Relaxed crystal structures

Sc3Mg3NiSi2 (P-62m), relaxed in r2SCAN:
{"group": "P-62m", "cell": {"a": 6.942, "c": 3.966}, "sites": [["Sc", "3g", 0.5861, 0, 0.5], ["Mg", "3f", 0.2431, 0, 0], ["Si", "2c", "1/3", "2/3", 0], ["Ni", "1b", 0, 0, 0.5]]}

ScNiAl4Si2 (R-3m), relaxed in r2SCAN:
{"group": "R-3m", "cell": {"a": 4.005, "c": 29.633}, "sites": [["Sc", "3a", 0, 0, 0], ["Ni", "3b", 0, 0, 0.5], ["Si", "6c", 0, 0, 0.2804], ["Al", "6c", 0, 0, 0.4192], ["Al", "6c", 0, 0, 0.1911]]}

ScNiAl5Si3 (R3m), relaxed in r2SCAN:
{"group": "R3m", "cell": {"a": 4.002, "c": 39.589}, "sites": [["Sc", "3a", 0, 0, 0], ["Si", "3a", 0, 0, 0.3713], ["Al", "3a", 0, 0, 0.7272], ["Si", "3a", 0, 0, 0.7892], ["Al", "3a", 0, 0, 0.1464], ["Al", "3a", 0, 0, 0.8534], ["Ni", "3a", 0, 0, 0.2077], ["Al", "3a", 0, 0, 0.5596], ["Al", "3a", 0, 0, 0.2684], ["Si", "3a", 0, 0, 0.6262]]}

AlSi (F-43m), relaxed in r2SCAN:
{"group": "F-43m", "cell": {"a": 5.717}, "sites": [["Al", "4a", 0, 0, 0], ["Si", "4c", 0.25, 0.25, 0.25]]}

Sc2NiAl4Si3 (P-3m1), relaxed in r2SCAN:
{"group": "P-3m1", "cell": {"a": 3.995, "c": 12.916}, "sites": [["Si", "1a", 0, 0, 0], ["Sc", "2d", "2/3", "1/3", 0.1143], ["Si", "2d", "1/3", "2/3", 0.2392], ["Al", "2c", 0, 0, 0.3128], ["Al", "2d", "1/3", "2/3", 0.4421], ["Ni", "1b", 0, 0, 0.5]]}

ScNiAl5Si (R3m), relaxed in r2SCAN:
{"group": "R3m", "cell": {"a": 4.027, "c": 30.382}, "sites": [["Sc", "3a", 0, 0, 0], ["Si", "3a", 0, 0, 0.7166], ["Al", "3a", 0, 0, 0.4153], ["Al", "3a", 0, 0, 0.804], ["Ni", "3a", 0, 0, 0.4939], ["Al", "3a", 0, 0, 0.1865], ["Al", "3a", 0, 0, 0.572], ["Al", "3a", 0, 0, 0.2768]]}

ScNiAl6 (R-3m), relaxed in r2SCAN:
{"group": "R-3m", "cell": {"a": 4.153, "c": 29.294}, "sites": [["Sc", "3a", 0, 0, 0], ["Ni", "3b", 0, 0, 0.5], ["Al", "6c", 0, 0, 0.1903], ["Al", "6c", 0, 0, 0.2824], ["Al", "6c", 0, 0, 0.4179]]}
